Ca2Fe2Ga2C (C2/m)

Ca2Fe2Ga2C was modelled from Ca2Fe2Ge2C (C2/m; itself a constructed crystal) by replacing Ge by Ga.

How was it computed?
We optimised the atoms and lattice with plane-wave PBEsol in VASP, keeping the symmetry. We then ran TM (VASP) on the result. For comparison we relaxed it with the machine-learned potential PET-OMat-S.

Computing times, on virtual CPUs of a shared Intel Xeon server
Method | k-points | One run
PBEsol (VASP) | 11×11×7 | 5 min on 16 CPUs
TM (VASP) | 11×11×7 | 47 min on 16 CPUs
PET-OMat-S | n/a | under 1 s on 1 CPU
One run is the wall time to compute the 7-atom cell from scratch, at fixed geometry with those k-points, plus any analysis of its bands, orbitals and charges, which differs between methods.

The formation energy's elemental references include diamond-cubic C. TM is Tao and Mo's meta-GGA, which comes from an expansion of the density matrix. The density of states is a broadened average over interpolated bands, and can be 20% or more from the value at the Fermi level itself. The spins were started parallel, and another order may lie lower.

Where are the atoms?
The crystal is monoclinic (C2/m). Its primitive cell in extended XYZ format, in Å:
7
Lattice="5.3599 -2.0006 -0.0796 5.3599 2.0006 -0.0796 -4.4954 0 5.4949" pbc="T T T"
C 0 0 0
Ca 1.521 0 3.821
Ca 4.703 0 1.515
Fe 1.7 0 0.422
Fe 4.525 0 4.914
Ga -1.475 0 3.936
Ga 7.7 0 1.4

What does the calculation predict?
Property | Method and value
Formation energy (eV/atom) | PBEsol gives −0.220, PET-OMat-S gives −0.213
Spin moment per atom (μB) | PBEsol gives 0.08, TM gives 0.14
Volume per atom (Å³) | PBEsol gives 16.63, PET-OMat-S gives 17.47
Bulk modulus (GPa) | PET-OMat-S gives 60
Density of states at E_F (states/eV per atom) | PBEsol gives 0.74, TM gives 0.64

It has no band gap in PBEsol, and the states at the Fermi level are mainly Fe d. r2SCAN in the program GPAW has no result, as it didn't converge within the allowed steps.

What is known of its stability?
At 0 K, PET-OMat-S finds no imaginary vibration in a supercell of 56 atoms.